Relaxed structures from a DFT study of interstitial H in amorphous In-Ga oxide (In:Ga = 2:1)

They can include metastable forms and reference structures, such as a clean host or a free molecule. Learned potentials proposed many of the starting structures, and made any amorphous part.

A periodic cell (Ga24HIn48O108, charge +1), relaxed in HSE06:
181
Lattice="13.2524 0 0 0 13.2524 0 0 0 13.2524" pbc="T T T"
O 9.838 6.758 0.055
O 6.638 10.953 0.142
O 13.142 0.936 0.174
O 10.483 2.207 0.526
O 11.984 4.615 0.601
Ga 0.544 5.245 0.631
Ga 12.239 2.69 0.65
Ga 10.166 5.004 0.721
O 4.873 9.075 0.74
O 11.737 11.415 0.703
In 4.078 0.215 0.81
O 9.424 9.588 0.827
O 1.79 3.914 0.916
Ga 3.821 7.542 0.858
O 1.087 10.143 0.952
O 3.255 11.622 1.037
O 7.377 6.822 1.214
O 8.463 12.804 1.209
Ga 12.432 12.952 1.327
O 4.512 5.95 1.435
O 2.743 1.642 1.476
In 3.746 3.908 1.581
O 7.539 2.505 1.926
In 9.176 7.8 1.858
In 9.9 11.333 1.853
In 0.764 8.305 1.958
In 9.339 1.26 2.092
O 0.814 6.237 2.12
Ga 1.753 11.386 2.099
In 6.557 11.389 2.177
O 2.9 8.29 2.323
O 12.874 2.476 2.382
O 9.641 5.289 2.439
Ga 6.013 6.525 2.399
O 5.405 13.178 2.388
O 11.279 7.778 2.619
O 0.553 12.746 2.602
O 11.066 13.242 2.553
In 1.404 1.544 3.103
O 4.661 3.07 3.205
O 8.228 10.737 3.164
In 6.231 1.6 3.45
Ga 4.14 9.144 3.437
O 5.646 7.954 3.491
In 8.252 4.28 3.611
O 5.208 10.646 3.601
O 2.588 10.892 3.612
O 10.034 2.672 3.73
O 6.36 5.215 3.65
O 0.229 9.356 3.721
O 10.931 10.773 3.731
Ga 11.674 9.098 3.841
Ga 11.865 2.915 3.886
In 1.091 5.132 3.949
O 8.797 7.602 3.863
O 8.689 0.344 4.061
In 10.762 6.213 4.05
O 12.251 4.685 4.195
In 4.077 12.336 4.224
O 3.312 5.538 4.337
O 2.693 0.638 4.448
Ga 4.825 4.464 4.448
In 12.063 12.552 4.364
O 1.608 3.176 4.461
O 12.486 1.382 4.842
O 7.452 2.755 4.779
In 9.023 11.607 4.843
O 5.658 0.232 4.915
In 7.196 8.219 4.906
Ga 9.001 1.819 5.111
O 0.849 6.837 5.097
O 9.396 5.148 5.233
O 3.455 8.835 5.218
O 11.296 7.972 5.349
In 1.54 10.211 5.266
In 3.003 2.211 5.783
In 2.785 6.921 5.823
O 0.128 11.706 5.757
O 4.643 3.475 5.957
O 10.672 12.238 6.04
O 8.868 9.797 6.066
O 3.211 11.518 6.173
O 6.986 6.545 6.304
O 6.322 9.402 6.319
O 8.046 12.316 6.632
Ga 8.686 5.899 6.71
In 13.013 7.611 6.717
Ga 10.18 8.717 6.71
In 6.111 0.117 6.849
O 9.762 1.746 6.777
In 4.417 9.919 6.799
In 12.806 1.497 6.863
O 1.315 8.969 6.981
Ga 7.456 10.603 7.195
O 4.154 1.045 7.269
O 1.552 1.483 7.391
O 4.055 6.613 7.434
Ga 9.82 13.218 7.42
O 12.218 3.372 7.462
O 1.498 5.806 7.511
O 9.267 7.425 7.623
O 11.74 9.227 7.604
In 12.396 11.507 7.586
In 2.65 12.851 7.67
Ga 5.856 6.496 7.759
O 5.765 11.498 7.767
O 6.879 1.689 7.852
In 5.188 2.957 7.947
O 12.008 6.194 7.859
Ga 13.233 4.851 7.987
O 11.722 0.254 8.06
O 9.227 4.845 8.153
In 10.344 3.069 8.4
O 3.252 3.761 8.394
O 6.197 4.778 8.366
O 1.121 11.592 8.601
Ga 2.966 5.636 8.675
O 3.778 9.822 8.741
O 7.983 10.151 8.925
In 1.718 9.5 9.018
O 6.137 7.72 9.109
O 9.084 13.103 9.104
O 11.123 11.065 9.181
In 1.861 2.604 9.357
In 10.526 6.119 9.395
H 8.408 10.901 9.362
O 0.616 4.254 9.605
Ga 11.526 9.341 9.608
In 7.655 4.49 9.736
In 5.051 11.216 9.733
O 3.484 12.725 9.666
In 7.476 1.089 9.764
O 8.78 2.754 9.78
O 2.409 7.633 9.789
In 8.078 8.175 9.755
O 10.223 8.116 10.004
O 5.531 2.398 10.091
O 13.239 8.929 10.113
O 3.972 5.701 10.245
O 0.841 1.079 10.281
O 11.043 4.024 10.305
O 8.517 6.221 10.514
In 4.445 7.753 10.546
In 10.598 12.513 10.498
O 6.231 12.763 10.568
In 1.578 12.404 10.675
O 12.089 6.328 10.861
In 4.471 0.868 11.032
O 11.021 1.202 10.998
O 2.997 2.725 11.149
Ga 12.774 4.551 11.092
In 4.629 4.062 11.219
O 4.834 9.863 11.331
In 1.072 7.442 11.398
O 12.743 12.3 11.39
Ga 12.73 1.01 11.532
O 1.739 10.504 11.476
O 6.672 4.423 11.623
In 9.792 2.701 11.733
O 7.914 9.024 11.708
O 11.087 9.711 11.733
O 9.11 11.764 11.738
O 8.034 1.468 11.948
O 13.095 2.939 12.132
O 0.889 5.509 12.127
O 5.88 7.41 12.066
O 2.811 0.276 12.244
In 11.259 7.664 12.181
Ga 9.312 10.054 12.309
In 7.584 6.18 12.465
In 12.975 10.419 12.528
O 2.837 7.919 12.594
Ga 6.184 9.25 12.61
In 7.405 12.741 12.563
In 1.879 2.187 12.835
O 5.655 0.792 12.871
O 8.882 4.248 12.909
In 3.199 10.059 12.903
O 13.1 8.184 13.05
In 6.839 2.74 13.164
O 4.839 3.383 13.213

A periodic cell (Ga24HIn48O108, charge +1), relaxed in r2SCAN:
181
Lattice="13.2524 0 0 0 13.2524 0 0 0 13.2524" pbc="T T T"
O 13.179 0.906 0.16
O 6.697 10.906 0.169
O 10.5 2.194 0.557
Ga 12.267 2.66 0.638
O 11.982 4.588 0.621
Ga 0.536 5.234 0.64
Ga 10.174 4.976 0.713
O 11.777 11.38 0.71
In 4.112 0.226 0.81
Ga 3.81 7.515 0.796
O 4.848 9.072 0.798
O 1.758 3.889 0.939
O 9.461 9.55 0.879
O 1.137 10.152 0.884
O 3.316 11.617 1.053
O 7.397 6.759 1.239
O 8.424 12.786 1.282
Ga 12.464 12.929 1.316
O 4.465 5.901 1.384
O 2.774 1.653 1.487
In 3.728 3.844 1.591
In 9.225 7.692 1.821
In 0.744 8.307 1.907
In 9.94 11.328 1.859
O 7.59 2.57 1.973
In 9.356 1.253 2.118
O 0.741 6.225 2.139
Ga 1.786 11.37 2.071
In 6.606 11.427 2.19
Ga 5.953 6.487 2.326
O 2.85 8.241 2.264
O 12.895 2.432 2.37
O 9.672 5.413 2.439
O 5.429 13.201 2.407
O 11.089 13.23 2.547
O 0.581 12.712 2.608
O 11.243 7.752 2.675
In 1.426 1.505 3.118
O 4.727 3.105 3.219
O 8.276 10.766 3.234
Ga 4.073 9.192 3.342
O 5.493 7.887 3.421
In 6.269 1.618 3.485
In 8.27 4.285 3.55
H 8.44 9.296 3.57
O 5.263 10.616 3.596
O 2.643 10.82 3.565
O 6.397 5.303 3.686
O 8.53 8.287 3.748
O 0.233 9.378 3.68
O 10.067 2.719 3.754
O 10.932 10.757 3.761
Ga 11.915 2.844 3.889
In 1.187 5.124 3.936
Ga 11.691 9.095 3.878
O 8.697 0.373 4.093
In 10.998 6.132 4.065
In 4.131 12.313 4.232
O 12.353 4.592 4.263
O 1.674 3.16 4.438
O 3.34 5.566 4.351
In 12.112 12.514 4.354
O 2.738 0.607 4.45
Ga 4.861 4.496 4.47
O 12.578 1.34 4.824
O 7.49 2.817 4.819
O 5.718 0.224 4.921
In 9.048 11.638 4.941
O 0.816 6.858 5.04
In 6.86 8.016 4.955
Ga 9.022 1.85 5.142
O 9.318 5.441 5.093
O 3.493 8.841 5.179
In 1.579 10.181 5.26
O 11.285 7.953 5.361
In 3.041 2.204 5.789
In 2.757 6.971 5.834
O 0.161 11.658 5.751
O 4.692 3.476 5.955
O 10.739 12.294 6.045
O 3.205 11.494 6.146
O 6.918 6.445 6.348
O 8.967 9.917 6.269
O 6.36 9.36 6.376
Ga 8.68 5.912 6.718
O 8.108 12.35 6.741
O 9.831 1.753 6.773
In 13.06 7.578 6.761
Ga 10.21 8.71 6.756
In 4.439 9.913 6.811
In 6.188 0.161 6.861
In 12.846 1.457 6.87
O 1.412 8.91 6.984
O 4.205 1.066 7.274
Ga 7.487 10.586 7.342
O 1.6 1.454 7.385
O 4.014 6.611 7.447
O 12.23 3.335 7.46
O 1.436 5.838 7.476
Ga 9.852 13.222 7.453
O 9.234 7.434 7.644
O 11.808 9.185 7.625
O 5.706 11.548 7.644
In 12.432 11.505 7.597
In 2.754 12.821 7.694
O 11.954 6.149 7.812
Ga 5.791 6.446 7.834
O 6.941 1.758 7.853
In 5.177 2.953 7.968
Ga 13.211 4.826 7.97
O 11.767 0.249 8.106
O 9.233 4.808 8.1
In 10.362 3.024 8.437
O 3.223 3.803 8.35
O 6.173 4.742 8.399
O 1.163 11.565 8.583
Ga 2.887 5.686 8.712
O 3.885 9.732 8.794
O 9.162 0.004 9.148
In 1.788 9.51 9.052
O 7.466 10.155 9.123
O 11.083 11.058 9.139
O 6.104 7.574 9.226
In 1.881 2.6 9.335
In 10.507 6.124 9.376
O 0.641 4.278 9.593
Ga 11.534 9.36 9.611
In 7.663 4.508 9.736
O 2.35 7.547 9.721
In 8.047 8.258 9.723
In 5.427 11.029 9.691
O 3.565 12.646 9.662
In 7.489 1.119 9.784
O 8.796 2.789 9.827
O 10.225 8.135 9.993
O 5.545 2.376 10.106
O 13.246 8.986 10.164
O 0.863 1.065 10.263
O 11.061 4.036 10.318
O 3.932 5.682 10.275
O 8.538 6.248 10.479
In 10.564 12.469 10.515
In 4.411 7.737 10.589
In 1.647 12.391 10.648
O 6.298 12.757 10.58
O 12.144 6.35 10.812
In 4.505 0.787 11.002
O 11.035 1.171 11.026
O 3.004 2.71 11.136
Ga 12.791 4.543 11.081
In 4.636 4.048 11.234
In 1.04 7.408 11.368
O 4.896 9.838 11.375
O 1.799 10.464 11.407
O 12.777 12.264 11.354
Ga 12.753 0.966 11.508
O 6.68 4.446 11.631
O 11.071 9.73 11.732
In 9.822 2.686 11.753
O 7.942 8.871 11.827
O 9.156 11.76 11.868
O 8.07 1.465 11.99
O 13.095 2.92 12.119
O 0.899 5.477 12.137
In 11.243 7.672 12.123
O 5.802 7.364 12.186
O 2.826 0.25 12.25
In 7.596 6.239 12.428
Ga 9.289 10.019 12.353
O 2.859 7.912 12.506
In 13.001 10.402 12.47
In 7.415 12.732 12.569
Ga 6.19 9.206 12.676
In 1.887 2.167 12.818
O 5.69 0.782 12.871
O 8.866 4.218 12.942
In 3.237 10.08 12.872
O 13.086 8.159 13.06
In 6.879 2.775 13.17
O 4.851 3.339 13.226
O 9.847 6.712 13.248

A periodic cell (Ga24HIn48O108, charge +1), relaxed in HSE06:
181
Lattice="13.2524 0 0 0 13.2524 0 0 0 13.2524" pbc="T T T"
O 9.863 6.717 0.011
O 13.17 0.91 0.171
O 6.682 10.928 0.173
O 10.492 2.204 0.56
Ga 12.258 2.66 0.643
O 11.983 4.586 0.646
Ga 0.537 5.23 0.641
Ga 10.172 4.974 0.715
O 11.766 11.4 0.722
In 4.11 0.216 0.796
Ga 3.828 7.527 0.82
O 4.862 9.076 0.775
O 1.789 3.904 0.9
O 9.455 9.56 0.889
O 1.112 10.148 0.922
O 3.298 11.616 1.029
O 7.403 6.745 1.236
O 8.451 12.788 1.266
Ga 12.468 12.937 1.337
O 4.477 5.913 1.399
O 2.783 1.657 1.459
In 3.747 3.853 1.552
In 9.214 7.7 1.813
In 0.778 8.301 1.919
In 9.94 11.332 1.869
O 7.582 2.547 1.956
In 9.358 1.249 2.116
O 0.763 6.223 2.141
Ga 1.791 11.374 2.074
In 6.601 11.435 2.187
Ga 5.968 6.486 2.34
O 2.872 8.256 2.276
O 12.906 2.429 2.371
O 9.654 5.393 2.439
O 5.428 13.204 2.388
O 0.599 12.727 2.6
O 11.097 13.235 2.565
O 11.201 7.74 2.694
In 1.449 1.52 3.088
O 4.718 3.122 3.193
O 8.268 10.79 3.233
O 5.5 7.888 3.433
Ga 4.076 9.192 3.373
In 6.247 1.63 3.461
In 8.261 4.284 3.556
H 8.414 9.305 3.553
O 5.243 10.634 3.577
O 2.631 10.826 3.576
O 10.072 2.716 3.749
O 6.387 5.289 3.692
O 8.49 8.303 3.724
O 0.234 9.321 3.698
O 10.941 10.754 3.754
Ga 11.919 2.841 3.884
Ga 11.686 9.087 3.875
In 1.182 5.124 3.952
O 8.722 0.368 4.089
In 10.98 6.12 4.055
O 12.345 4.597 4.239
In 4.122 12.322 4.227
O 2.752 0.625 4.416
O 1.671 3.157 4.431
O 3.323 5.571 4.382
In 12.087 12.528 4.375
Ga 4.833 4.491 4.465
O 12.552 1.348 4.848
O 7.494 2.799 4.786
O 5.712 0.233 4.895
In 9.038 11.64 4.94
In 6.857 8.03 4.963
Ga 9.03 1.847 5.127
O 9.312 5.438 5.09
O 0.82 6.814 5.1
O 3.487 8.842 5.198
In 1.567 10.187 5.261
O 11.28 7.952 5.361
O 0.129 11.633 5.745
In 3.026 2.187 5.786
O 4.667 3.461 5.944
In 2.752 6.975 5.862
O 10.717 12.297 6.038
O 3.192 11.516 6.137
O 6.347 9.402 6.338
O 8.962 9.922 6.268
O 6.932 6.474 6.358
Ga 8.69 5.924 6.713
O 8.097 12.352 6.726
In 6.179 0.159 6.829
O 9.807 1.77 6.777
In 13.038 7.594 6.762
Ga 10.21 8.723 6.751
In 4.439 9.954 6.791
In 12.85 1.49 6.876
O 1.395 8.907 6.976
O 4.195 1.054 7.248
Ga 7.481 10.596 7.33
O 1.595 1.451 7.394
O 4.027 6.576 7.444
Ga 9.854 13.239 7.44
O 12.225 3.356 7.465
O 1.459 5.827 7.535
O 9.255 7.434 7.627
O 11.798 9.202 7.618
In 12.45 11.52 7.61
O 5.707 11.567 7.64
In 2.761 12.817 7.709
O 11.973 6.167 7.838
Ga 5.803 6.432 7.838
O 6.913 1.73 7.853
In 5.177 2.937 7.954
Ga 13.216 4.838 8
O 11.774 0.254 8.07
O 9.239 4.83 8.105
In 10.355 3.052 8.428
O 3.235 3.76 8.374
O 6.186 4.723 8.39
O 1.171 11.559 8.588
Ga 2.93 5.633 8.703
O 3.871 9.797 8.751
In 1.799 9.499 9.035
O 7.438 10.138 9.101
O 9.167 13.248 9.134
O 6.105 7.562 9.227
O 11.151 11.067 9.175
In 1.875 2.587 9.36
In 10.49 6.16 9.369
O 0.62 4.241 9.609
Ga 11.554 9.348 9.61
In 7.671 4.511 9.732
In 8.033 8.271 9.75
In 5.432 11.024 9.678
O 3.547 12.662 9.67
In 7.49 1.108 9.767
O 8.784 2.784 9.806
O 2.415 7.6 9.775
O 10.205 8.167 9.974
O 5.531 2.353 10.097
O 0.014 8.925 10.12
O 0.867 1.058 10.296
O 11.048 3.993 10.321
O 3.934 5.657 10.28
O 8.525 6.256 10.479
In 10.551 12.469 10.51
In 4.435 7.703 10.609
O 6.302 12.749 10.57
In 1.645 12.38 10.661
O 12.067 6.318 10.816
In 4.515 0.77 11.002
O 11.03 1.141 11.061
O 3 2.717 11.147
Ga 12.766 4.536 11.084
In 4.65 4.017 11.215
In 1.081 7.439 11.388
O 4.897 9.829 11.356
O 1.779 10.466 11.447
O 12.796 12.256 11.381
Ga 12.75 0.946 11.529
O 6.688 4.433 11.61
In 9.82 2.677 11.738
O 7.944 8.908 11.824
O 11.095 9.698 11.757
O 9.159 11.747 11.854
O 8.067 1.461 11.974
O 13.092 2.925 12.137
O 0.843 5.519 12.134
In 11.276 7.654 12.147
O 2.839 0.259 12.244
O 5.838 7.369 12.174
In 7.593 6.208 12.43
Ga 9.315 10.014 12.36
O 2.867 7.912 12.546
In 12.996 10.415 12.514
In 7.426 12.726 12.565
Ga 6.198 9.223 12.662
In 1.882 2.164 12.807
O 5.691 0.767 12.863
O 8.879 4.22 12.925
In 3.249 10.073 12.862
O 13.107 8.166 13.062
In 6.888 2.753 13.16
O 4.888 3.358 13.214

A periodic cell (Ga24HIn48O108, charge +1), relaxed in r2SCAN:
181
Lattice="13.2524 0 0 0 13.2524 0 0 0 13.2524" pbc="T T T"
O 4.84 3.353 0.021
O 13.127 0.915 0.149
O 6.683 10.888 0.121
O 9.773 6.678 0.169
O 10.48 2.293 0.476
O 11.977 4.675 0.52
Ga 12.256 2.718 0.585
Ga 0.574 5.239 0.627
O 11.773 11.284 0.609
In 4.13 0.249 0.816
O 1.838 3.921 0.81
Ga 10.126 4.892 0.769
O 4.883 9.047 0.819
O 9.556 9.501 0.787
Ga 3.836 7.484 0.862
O 1.175 10.143 0.903
O 3.327 11.642 1.097
O 8.473 12.714 1.142
O 7.364 6.919 1.224
Ga 12.439 12.849 1.212
O 2.751 1.65 1.485
O 4.527 5.899 1.473
In 3.729 3.81 1.698
In 9.945 11.263 1.825
O 7.615 2.55 1.88
In 9.159 7.811 1.942
In 9.342 1.213 1.952
In 0.817 8.331 2.036
O 0.854 6.237 2.106
Ga 1.77 11.391 2.081
In 6.627 11.36 2.15
O 12.871 2.567 2.312
Ga 6.038 6.517 2.406
O 2.943 8.244 2.362
O 5.463 13.143 2.397
O 11.047 13.183 2.413
O 9.722 5.186 2.505
O 0.505 12.709 2.558
O 11.3 7.806 2.669
In 1.311 1.528 3.079
O 8.288 10.608 3.138
In 6.428 1.522 3.403
O 4.72 3.032 3.362
Ga 4.239 9.101 3.425
In 8.338 4.139 3.641
O 6.485 5.164 3.572
O 5.726 7.915 3.556
O 5.261 10.651 3.593
O 2.577 10.856 3.596
O 10.112 2.498 3.682
O 0.229 9.433 3.74
O 8.307 0.308 3.779
Ga 11.893 2.962 3.849
O 10.918 10.798 3.815
In 1.182 5.15 3.942
O 8.845 7.53 3.929
Ga 11.685 9.11 3.94
In 10.759 6.24 4.146
In 4.061 12.296 4.122
O 1.907 3.227 4.185
O 12.308 4.698 4.255
In 12.075 12.612 4.279
O 2.58 0.522 4.379
O 3.451 5.636 4.356
Ga 4.983 4.606 4.506
O 12.71 1.448 4.728
O 7.578 2.627 4.843
In 8.967 11.602 4.81
O 5.296 0.576 4.92
Ga 9.137 1.53 4.998
O 0.909 6.899 5.019
In 7.251 8.063 5.076
In 3.562 2.124 5.231
O 3.589 8.888 5.216
O 9.438 5.019 5.268
In 1.556 10.269 5.301
O 11.332 7.999 5.446
O 10.323 13.132 5.446
In 2.83 7.02 5.81
O 0.008 11.711 5.77
O 4.783 3.603 6.005
O 6.714 6.248 6.198
O 6.561 9.61 6.227
O 3.225 11.547 6.156
Ga 8.546 5.855 6.593
O 9.335 10.342 6.57
O 7.999 12.502 6.574
In 13.095 7.566 6.742
In 6.063 0.2 6.75
In 12.873 1.42 6.802
O 8.775 7.657 6.831
In 4.571 9.988 6.753
O 9.474 1.908 6.859
Ga 10.236 8.76 6.962
O 1.455 8.941 6.962
Ga 9.758 0.079 7.334
O 4.192 1.18 7.28
H 7.732 2.105 7.3
O 12.206 3.302 7.433
Ga 7.589 10.743 7.365
O 1.33 5.914 7.523
O 3.949 6.618 7.497
O 1.486 1.35 7.596
O 11.982 9.234 7.644
O 5.706 11.648 7.649
In 12.532 11.398 7.712
In 2.754 12.902 7.68
O 11.633 0.094 7.812
O 6.913 1.825 7.773
O 11.881 6.171 7.849
Ga 5.737 6.38 7.759
In 4.98 3.049 8.022
Ga 13.139 4.84 7.975
O 9.151 5.039 8.16
In 10.29 3.227 8.309
O 3.097 3.892 8.422
O 6.124 4.727 8.457
O 1.216 11.554 8.615
O 3.951 9.722 8.728
Ga 2.8 5.75 8.758
In 1.843 9.514 9.016
O 9.053 13.223 9.043
O 6.104 7.543 9.128
O 10.039 8.268 9.086
O 7.397 10.237 9.119
O 11.168 11.023 9.238
In 1.785 2.611 9.343
In 10.493 6.192 9.482
O 0.541 4.296 9.611
O 8.749 2.862 9.736
O 2.359 7.585 9.734
In 7.949 8.331 9.696
Ga 11.523 9.277 9.663
In 5.377 11.073 9.685
O 3.582 12.661 9.653
In 7.478 1.167 9.812
In 7.639 4.63 9.778
O 5.566 2.366 10.055
O 0.023 9.024 10.241
O 11.014 4.093 10.297
O 3.884 5.713 10.321
O 0.894 1.073 10.404
In 10.478 12.496 10.415
O 8.57 6.375 10.535
In 4.444 7.75 10.546
O 6.3 12.787 10.562
In 1.683 12.388 10.679
O 11.02 1.163 10.95
O 11.984 6.458 10.936
In 4.5 0.816 11.001
O 3.036 2.689 11.099
Ga 12.725 4.599 11.113
In 4.596 4.088 11.288
In 1.095 7.475 11.413
O 4.876 9.829 11.362
O 1.862 10.456 11.428
O 12.803 12.229 11.36
Ga 12.712 0.921 11.525
O 6.642 4.49 11.633
O 10.965 9.38 11.581
In 9.821 2.732 11.664
O 7.913 8.872 11.775
O 9.162 11.698 11.786
O 8.092 1.474 11.937
O 13.068 2.945 12.098
O 0.834 5.547 12.102
O 5.812 7.361 12.132
O 2.861 0.243 12.266
Ga 9.296 9.96 12.276
In 13.044 10.345 12.392
In 7.614 6.274 12.483
In 7.417 12.702 12.515
In 11.346 7.558 12.577
O 2.869 7.903 12.586
Ga 6.174 9.186 12.66
In 1.891 2.162 12.781
O 5.713 0.798 12.862
O 8.839 4.249 12.874
In 3.252 10.066 12.944
In 6.877 2.796 13.135
O 13.183 8.202 13.147

A periodic cell (Ga24HIn48O108, charge +1), relaxed in HSE06:
181
Lattice="13.2524 0 0 0 13.2524 0 0 0 13.2524" pbc="T T T"
O 4.868 3.368 0.002
O 6.666 10.911 0.123
O 13.109 0.918 0.161
O 9.807 6.696 0.172
O 10.475 2.295 0.469
Ga 12.248 2.719 0.591
O 11.984 4.671 0.559
Ga 0.581 5.236 0.626
O 11.761 11.305 0.634
In 4.127 0.238 0.806
O 1.855 3.926 0.782
Ga 10.132 4.906 0.768
O 4.9 9.053 0.795
O 9.521 9.527 0.808
Ga 3.864 7.493 0.879
O 1.162 10.135 0.944
O 3.31 11.64 1.084
O 8.504 12.736 1.115
O 7.39 6.881 1.218
Ga 12.431 12.864 1.241
O 2.751 1.65 1.448
O 4.544 5.906 1.484
In 3.742 3.811 1.651
In 9.935 11.284 1.833
In 9.344 1.225 1.947
O 7.605 2.534 1.856
In 9.166 7.812 1.931
In 0.855 8.325 2.047
O 0.868 6.238 2.108
Ga 1.77 11.397 2.09
In 6.605 11.357 2.145
O 12.871 2.547 2.317
Ga 6.063 6.512 2.407
O 2.97 8.254 2.369
O 5.461 13.141 2.383
O 11.045 13.195 2.439
O 9.708 5.185 2.503
O 0.511 12.72 2.559
O 11.279 7.804 2.68
In 1.328 1.542 3.048
O 8.273 10.669 3.138
O 4.708 3.043 3.328
In 6.435 1.519 3.383
O 5.744 7.916 3.549
Ga 4.253 9.087 3.451
O 6.48 5.166 3.587
O 5.237 10.656 3.578
O 2.558 10.873 3.615
O 10.116 2.51 3.681
In 8.336 4.161 3.652
O 8.307 0.333 3.765
O 0.239 9.383 3.756
O 10.924 10.802 3.808
Ga 11.899 2.957 3.852
In 1.175 5.146 3.947
O 8.827 7.554 3.914
Ga 11.688 9.113 3.933
In 10.759 6.244 4.129
In 4.052 12.297 4.121
O 1.895 3.225 4.181
O 12.303 4.7 4.232
O 2.6 0.54 4.332
In 12.061 12.625 4.298
O 3.438 5.639 4.369
Ga 4.959 4.599 4.481
O 12.695 1.452 4.759
O 7.576 2.638 4.812
In 8.96 11.625 4.805
O 5.304 0.572 4.897
Ga 9.133 1.548 4.984
O 0.915 6.845 5.083
In 7.252 8.066 5.08
In 3.571 2.122 5.195
O 3.596 8.879 5.232
O 9.436 5.054 5.259
In 1.538 10.277 5.303
O 11.339 8.004 5.44
O 10.304 13.142 5.436
In 2.834 7.016 5.822
O 13.235 11.69 5.769
O 4.772 3.592 5.98
O 6.741 6.279 6.227
O 6.55 9.617 6.205
O 3.214 11.565 6.153
O 9.323 10.358 6.549
Ga 8.567 5.883 6.599
O 7.985 12.508 6.556
In 6.049 0.201 6.73
In 4.569 10.016 6.735
In 12.863 1.443 6.821
O 9.466 1.921 6.85
In 13.082 7.569 6.759
O 8.802 7.677 6.842
Ga 10.244 8.79 6.929
O 1.43 8.948 6.952
O 4.173 1.178 7.244
Ga 9.746 0.095 7.313
H 7.713 2.095 7.294
Ga 7.578 10.746 7.342
O 12.195 3.315 7.445
O 3.954 6.588 7.493
O 1.325 5.926 7.599
O 11.957 9.251 7.641
O 5.709 11.662 7.635
O 1.448 1.315 7.657
In 12.545 11.407 7.724
In 2.753 12.899 7.694
O 11.622 0.088 7.781
O 6.897 1.811 7.759
Ga 5.741 6.374 7.771
O 11.882 6.178 7.867
In 4.964 3.042 7.998
Ga 13.133 4.847 8.013
O 9.154 5.046 8.158
In 10.278 3.237 8.306
O 3.093 3.866 8.443
O 6.118 4.711 8.455
O 1.22 11.538 8.626
O 3.939 9.776 8.688
Ga 2.822 5.729 8.766
In 1.854 9.496 8.996
O 9.036 13.234 9.019
O 6.106 7.536 9.138
O 10.037 8.276 9.139
O 7.379 10.223 9.087
O 11.227 11.04 9.282
In 1.776 2.594 9.37
In 10.472 6.201 9.48
O 0.521 4.254 9.63
O 8.735 2.857 9.721
In 7.946 8.34 9.707
Ga 11.539 9.275 9.671
In 5.383 11.066 9.668
O 3.571 12.667 9.654
In 7.46 1.169 9.802
In 7.636 4.623 9.767
O 2.43 7.615 9.772
O 5.546 2.342 10.031
O 0.044 8.945 10.18
O 11 4.055 10.289
O 3.892 5.689 10.332
In 10.419 12.494 10.389
O 0.912 1.071 10.478
O 8.545 6.366 10.527
In 4.474 7.714 10.574
O 6.299 12.782 10.553
In 1.692 12.365 10.698
O 11.926 6.406 10.943
In 4.503 0.799 11
O 11.012 1.116 10.981
O 3.041 2.679 11.106
Ga 12.708 4.59 11.12
In 4.611 4.055 11.264
O 4.885 9.818 11.341
In 1.14 7.506 11.426
O 12.864 12.203 11.407
Ga 12.703 0.867 11.55
O 1.849 10.437 11.466
O 6.652 4.465 11.617
O 11.001 9.385 11.609
In 9.822 2.72 11.654
O 7.924 8.906 11.764
O 9.148 11.686 11.77
O 8.083 1.475 11.915
O 13.062 2.958 12.121
O 0.794 5.593 12.106
O 5.852 7.365 12.132
O 2.881 0.234 12.262
Ga 9.322 9.959 12.287
In 7.619 6.239 12.479
In 13.047 10.356 12.457
In 7.42 12.703 12.515
In 11.378 7.545 12.557
O 2.884 7.901 12.618
Ga 6.189 9.203 12.641
In 1.877 2.147 12.758
O 5.71 0.789 12.854
O 8.861 4.259 12.861
In 3.267 10.06 12.942
In 6.879 2.776 13.125
O 13.194 8.218 13.136
